Relaxed structures: GaAs0.25P0.75/AlAs0.875P0.125 on GaAs(001)

Each layer is strained to the substrate's lattice, and an alloy is one quasirandom cell.

A superlattice of the two layers (Al24As27Ga24P21), relaxed in r2SCAN:
96
Lattice="7.9917 0 0 0 7.9917 0 0 0 32.9138" pbc="T T T"
Ga 7.932 0.007 0.64
Ga 4.054 7.982 0.628
Ga 4 4.005 0.685
Ga 7.988 3.989 0.695
P 2.006 4 2.005
P 5.986 3.999 2.011
As 2.005 7.989 1.981
P 5.985 7.989 2.006
Ga 2.045 2.039 3.342
Ga 5.947 2 3.318
Ga 5.991 5.991 3.337
Ga 2 5.955 3.361
P 4.001 2.004 4.69
As 7.987 2.003 4.685
P 4 5.989 4.666
P 7.987 5.988 4.664
Ga 4.001 4.011 6.001
Ga 7.987 4.051 6.033
Ga 0.001 7.936 6.025
Ga 3.995 7.978 5.994
P 2.004 4.019 7.329
P 5.988 4.019 7.327
P 2.004 7.969 7.328
P 5.988 7.969 7.326
Ga 1.997 1.997 8.606
Ga 5.994 2.003 8.596
Ga 2.004 5.995 8.684
Ga 5.988 5.988 8.676
As 4.001 2.003 10.006
As 7.986 2.002 10.007
P 4.002 5.989 9.998
P 7.986 5.989 10.002
Ga 4.037 7.934 11.346
Ga 7.99 4.044 11.38
Ga 3.998 4.054 11.371
Ga 7.95 7.942 11.357
P 2.006 4.023 12.696
P 5.986 4.02 12.691
As 2.005 7.969 12.719
P 5.986 7.967 12.699
Ga 5.951 2.003 13.979
Ga 2.045 2.056 14.032
Ga 5.992 5.988 14.047
Ga 1.998 5.938 14.1
P 4.016 2.016 15.373
As 7.975 2.015 15.374
P 4.014 5.976 15.399
P 7.973 5.974 15.396
Al 4.001 0.002 16.674
Al 4.05 3.994 16.729
Al 7.988 7.952 16.711
Al 7.937 4.034 16.766
As 2.006 3.998 18.103
P 5.985 3.999 18.129
As 2.007 7.989 18.101
As 5.985 7.99 18.109
Al 1.995 2 19.516
Al 5.997 2.037 19.488
Al 2.007 5.992 19.517
Al 5.984 5.957 19.49
As 4.002 2.003 20.915
As 7.985 2.003 20.931
As 4.003 5.989 20.926
As 7.985 5.989 20.911
Al 4.001 0.002 22.331
Al 0 4.007 22.346
Al 3.996 3.994 22.338
Al 7.986 7.981 22.339
As 2.004 4.005 23.757
As 5.987 4.005 23.757
As 2.004 7.982 23.756
As 5.987 7.982 23.756
Al 2 2.003 25.159
Al 5.991 1.998 25.153
Al 2.042 5.989 25.196
Al 5.951 5.994 25.189
As 4 2.003 26.57
As 7.987 2.004 26.567
P 4.001 5.987 26.568
As 7.987 5.988 26.565
Al 3.998 7.948 27.93
Al 4.032 4.038 27.956
Al 7.954 3.998 27.991
Al 7.99 7.99 27.966
P 5.985 4.003 29.333
As 2.005 4.002 29.357
As 2.006 7.986 29.364
As 5.985 7.986 29.363
Al 5.983 2.055 30.716
Al 5.998 5.938 30.722
Al 2.008 2.002 30.773
Al 1.993 5.99 30.778
As 7.972 2.017 32.148
As 4.015 5.974 32.148
As 4.014 2.017 32.165
As 7.972 5.975 32.169
